Relaxed surfaces of MgTe (F-43m)

Miller indices refer to the conventional cell with roughly a = 6.4 Å. A slab's termination, or an adsorbate's site, needn't be the most stable one. Unless it was free, the lattice is the bulk crystal's, which may come from another functional.

A (110) slab (4 Mg and 4 Te atoms), relaxed in RPBE:
8
Lattice="4.6547 0 0 0 6.5827 0 0 0 21.302" pbc="T T F"
Te 2.327 1.617 6.971
Mg 0 0.334 7.763
Mg 2.327 3.133 9.331
Te 0 4.79 9.577
Te 2.327 1.498 11.725
Mg 0 6.424 11.971
Mg 2.327 3.625 13.539
Te 0 4.908 14.331

A (110) slab with H added as an adsorbate (1 H, 8 Mg and 8 Te atoms, net moment 1 μB), relaxed in RPBE with the first 8 atoms held:
17
Lattice="4.6547 6.5827 0 -4.6547 6.5827 0 0 0 21.302" pbc="T T F"
Te -2.327 8.199 5.721
Te 2.327 8.199 5.721
Mg 0 0.334 6.513
Mg 0 6.917 6.513
Mg -2.327 9.716 8.081
Mg 2.327 9.716 8.081
Te 0 4.79 8.327
Te 0 11.372 8.327
Te -2.319 8.083 10.47
Te 2.332 8.101 10.495
Mg 0.012 6.417 10.731
Mg 0.001 13.017 10.679
Mg -2.238 3.648 12.307
Mg 2.296 3.429 12.519
Te 0.051 4.94 13.104
Te 0.112 11.572 13.14
H -1.054 9.683 13.804

A (110) slab with H added as an adsorbate (1 H, 8 Mg and 8 Te atoms, net moment 1 μB), relaxed in RPBE with the first 8 atoms held:
17
Lattice="4.6547 6.5827 0 -4.6547 6.5827 0 0 0 21.302" pbc="T T F"
Te -2.327 8.199 5.721
Te 2.327 8.199 5.721
Mg 0 0.334 6.513
Mg 0 6.917 6.513
Mg -2.327 9.716 8.081
Mg 2.327 9.716 8.081
Te 0 4.79 8.327
Te 0 11.372 8.327
Te -2.381 8.082 10.462
Te 2.305 8.136 10.529
Mg -0.037 6.468 10.638
Mg -0.042 12.976 10.722
H 0.873 3.618 12.322
Mg -2.393 3.693 12.35
Mg -1.036 9.021 12.821
Te 0.032 4.904 13.049
Te 0.016 11.599 13.167
